Relaxed structures from a DFT study of the reaction HCOOH* → HCO* + OH* on Ru(10-15) precovered with 0.6 cymene per nm²

They can include metastable forms and reference structures, such as a clean host or a free molecule. Learned potentials proposed many of the starting structures, and made any amorphous part.

A slab (C10H14Ru100), relaxed in rev-vdW-DF2 with the first 50 atoms held:
124
Lattice="14.2115 0 0 -6.4626 11.9131 0 0 0 25" pbc="T T F"
Ru 7.378 0.919 6
Ru 6.086 3.301 6
Ru 4.793 5.684 6
Ru 3.501 8.067 6
Ru 2.208 10.449 6
Ru 0.273 0.148 6.134
Ru -1.02 2.53 6.134
Ru -2.312 4.913 6.134
Ru -3.605 7.296 6.134
Ru -4.897 9.678 6.134
Ru 4.793 1.058 6.803
Ru 3.501 3.441 6.803
Ru 2.208 5.824 6.803
Ru 0.916 8.206 6.803
Ru -0.377 10.589 6.803
Ru 11.899 0.287 6.937
Ru 10.607 2.67 6.937
Ru 9.314 5.053 6.937
Ru 8.022 7.435 6.937
Ru 6.729 9.818 6.937
Ru 2.208 1.198 7.607
Ru 0.916 3.581 7.607
Ru -0.377 5.963 7.607
Ru -1.669 8.346 7.607
Ru -2.962 10.729 7.607
Ru 9.314 0.427 7.741
Ru 8.022 2.81 7.741
Ru 6.729 5.192 7.741
Ru 5.437 7.575 7.741
Ru 4.144 9.957 7.741
Ru -0.377 1.338 8.411
Ru -1.669 3.72 8.411
Ru -2.962 6.103 8.411
Ru -4.254 8.485 8.411
Ru -5.547 10.868 8.411
Ru 6.729 0.567 8.544
Ru 5.437 2.949 8.544
Ru 4.144 5.332 8.544
Ru 2.852 7.714 8.544
Ru 1.559 10.097 8.544
Ru 11.25 1.477 9.214
Ru 9.957 3.86 9.214
Ru 8.665 6.242 9.214
Ru 7.372 8.625 9.214
Ru 6.08 11.008 9.214
Ru 4.144 0.706 9.348
Ru 2.852 3.089 9.348
Ru 1.559 5.471 9.348
Ru 0.267 7.854 9.348
Ru -1.026 10.237 9.348
Ru 8.673 1.619 10.008
Ru 7.378 4.003 10.008
Ru 6.084 6.388 10.007
Ru 4.8 8.772 10.012
Ru 3.507 11.153 10.012
Ru 1.572 0.852 10.109
Ru 0.274 3.236 10.121
Ru -1.014 5.612 10.121
Ru -2.31 8.001 10.12
Ru -3.6 10.377 10.12
Ru 6.078 1.757 10.799
Ru 4.785 4.14 10.799
Ru 3.496 6.521 10.795
Ru 2.2 8.905 10.794
Ru 0.908 11.291 10.795
Ru 13.172 0.971 10.934
Ru 7.996 10.512 10.934
Ru 11.875 3.368 10.952
Ru 10.6 5.75 10.959
Ru 9.297 8.117 10.954
Ru 0.896 6.652 11.646
Ru -0.398 9.04 11.644
Ru 10.585 1.118 11.739
Ru 3.477 1.887 11.65
Ru 9.294 3.489 11.71
Ru 2.182 4.265 11.651
Ru 7.993 5.888 11.71
Ru 6.71 8.263 11.74
Ru -1.698 11.418 11.651
Ru 5.415 10.646 11.752
Ru 0.877 2.016 12.328
Ru -0.405 4.38 12.33
Ru -1.662 6.811 12.32
Ru -3.016 9.19 12.331
Ru -4.297 11.554 12.328
Ru 7.969 1.236 12.47
Ru 6.672 3.624 12.474
Ru 5.38 6.011 12.471
Ru 4.095 8.388 12.471
Ru 2.8 10.775 12.471
Ru 12.612 2.172 13.083
Ru 8.699 9.39 13.084
Ru 7.415 11.732 13.088
Ru 5.484 1.426 13.236
Ru 4.186 3.818 13.236
Ru 11.29 4.567 13.162
Ru 2.895 6.201 13.233
Ru 9.981 6.966 13.16
Ru 1.624 8.588 13.234
Ru 0.315 10.959 13.233
H -0.781 7.356 14.274
H 7.233 4.689 14.708
H 8.139 3.183 15.079
C 10.551 4.287 15.238
C 9.319 4.99 15.184
C 9.31 6.416 15.206
C 8.035 4.247 15.334
C -2.419 5.012 15.29
C -2.418 6.442 15.298
C -3.662 7.141 15.304
H -1.903 9.248 15.329
H 0.283 5.506 15.441
H 8.368 6.923 15.432
C -1.111 7.201 15.352
H 10.532 3.222 15.482
H -1.513 4.48 15.574
H -3.684 8.187 15.604
C -1.234 8.612 15.929
H -0.245 9.096 15.924
C 0.035 6.42 16.001
H 0.942 7.044 16.011
H 7.684 4.321 16.379
H -0.207 6.148 17.042
H -1.6 8.588 16.968
